Relaxed structures: Cr(110) on Ti2N(111) (anti-rutile structure)

The metal film is strained to fit the substrate, and the learned potential PET-MAD placed it. DFT then relaxed the substrate's upper half and the film's two nearest planes, with the rest of the film rigid.

The strained film alone (64 Cr atoms), relaxed in r2SCAN+rVV10:
64
Lattice="5.7764 0 0 -1.0442 16.6705 0 0 0 26.2291" pbc="T T F"
Cr 2.055 0.692 14.916
Cr 4.943 0.692 14.916
Cr 0.48 2.775 14.916
Cr 3.369 2.775 14.916
Cr 1.794 4.859 14.916
Cr 4.682 4.859 14.916
Cr 0.219 6.943 14.916
Cr 3.108 6.943 14.916
Cr 1.533 9.027 14.916
Cr 4.421 9.027 14.916
Cr -0.042 11.111 14.916
Cr 2.847 11.111 14.916
Cr 1.272 13.194 14.916
Cr 4.16 13.194 14.916
Cr -0.303 15.278 14.916
Cr 2.586 15.278 14.916
Cr 0.611 0.691 17.007
Cr 3.499 0.691 17.007
Cr 1.924 2.775 17.007
Cr 4.812 2.775 17.007
Cr 0.35 4.859 17.007
Cr 3.238 4.859 17.007
Cr 1.663 6.943 17.007
Cr 4.551 6.943 17.007
Cr 0.089 9.027 17.007
Cr 2.977 9.027 17.007
Cr 1.402 11.11 17.007
Cr 4.29 11.11 17.007
Cr -0.172 13.194 17.007
Cr 2.716 13.194 17.007
Cr 1.141 15.278 17.007
Cr 4.029 15.278 17.007
Cr 2.055 0.691 19.1
Cr 4.943 0.691 19.1
Cr 0.48 2.775 19.1
Cr 3.368 2.775 19.1
Cr 1.794 4.859 19.1
Cr 4.682 4.859 19.1
Cr 0.219 6.943 19.1
Cr 3.107 6.943 19.1
Cr 1.533 9.026 19.1
Cr 4.421 9.026 19.1
Cr -0.042 11.11 19.1
Cr 2.846 11.11 19.1
Cr 1.271 13.194 19.1
Cr 4.16 13.194 19.1
Cr -0.303 15.278 19.1
Cr 2.585 15.278 19.1
Cr 0.61 0.691 21.182
Cr 3.499 0.691 21.182
Cr 1.924 2.775 21.182
Cr 4.812 2.775 21.182
Cr 0.349 4.859 21.182
Cr 3.238 4.859 21.182
Cr 1.663 6.943 21.182
Cr 4.551 6.943 21.182
Cr 0.088 9.026 21.182
Cr 2.977 9.026 21.182
Cr 1.402 11.11 21.182
Cr 4.29 11.11 21.182
Cr -0.173 13.194 21.182
Cr 2.716 13.194 21.182
Cr 1.141 15.278 21.182
Cr 4.029 15.278 21.182

The substrate's slab alone (24 N and 48 Ti atoms), relaxed in r2SCAN+rVV10:
72
Lattice="5.7764 0 0 -1.0442 16.6705 0 0 0 26.2291" pbc="T T F"
N 1.325 1.003 5.5
N 2.903 6.56 5.5
N 4.48 12.117 5.5
Ti 2.951 2.21 5.558
Ti 4.528 7.767 5.558
Ti 0.329 13.324 5.558
Ti 0.097 2.614 5.78
Ti 4.093 4.924 5.756
Ti 1.674 8.171 5.78
Ti -0.106 10.481 5.756
Ti 3.251 13.728 5.78
Ti 1.471 16.038 5.756
Ti 1.266 5.348 5.913
Ti 2.843 10.905 5.913
Ti 4.42 16.462 5.913
N 4.2 3.179 6.795
N 0.001 8.736 6.795
N 1.578 14.293 6.795
Ti 1.386 1.049 7.736
Ti 2.963 6.606 7.736
Ti 4.54 12.163 7.736
Ti 4.272 1.461 7.94
Ti 2.549 3.717 7.915
N 1.295 5.35 7.95
Ti 0.073 7.018 7.94
Ti 4.126 9.274 7.915
N 2.872 10.907 7.95
Ti 1.65 12.575 7.94
Ti -0.073 14.831 7.915
N 4.45 16.464 7.95
Ti 5.421 4.132 8.15
Ti 1.222 9.689 8.15
Ti 2.799 15.246 8.15
N 2.622 1.981 9.091
N 4.199 7.538 9.091
N 0 13.095 9.091
Ti 1.427 5.352 10.013
Ti 3.005 10.908 10.013
Ti 4.581 16.468 10.014
Ti 0.918 2.489 10.153
N -0.259 4.181 10.23
Ti 2.494 8.044 10.154
N 1.319 9.738 10.23
Ti 4.072 13.602 10.155
N 2.896 15.295 10.23
Ti 2.731 0.319 10.34
Ti 4.31 5.877 10.342
Ti 0.11 11.434 10.342
Ti 3.802 3.016 10.401
Ti -0.397 8.573 10.401
Ti 1.18 14.13 10.401
N 0.926 0.879 11.385
N 2.503 6.434 11.384
N 4.08 11.99 11.384
Ti 4.895 1.29 12.331
Ti -0.174 4.105 12.283
Ti 0.697 6.846 12.327
Ti 1.403 9.661 12.28
Ti 2.275 12.404 12.327
Ti 2.981 15.218 12.283
Ti 2.901 4.78 12.504
Ti 4.479 10.336 12.504
Ti 0.28 15.894 12.505
Ti 2.172 1.954 12.605
N 3.889 3.033 12.609
Ti 3.751 7.509 12.604
N -0.309 8.589 12.61
Ti -0.447 13.065 12.605
N 1.267 14.147 12.609
N 3.15 0.241 12.693
N 4.728 5.799 12.692
N 0.53 11.355 12.691
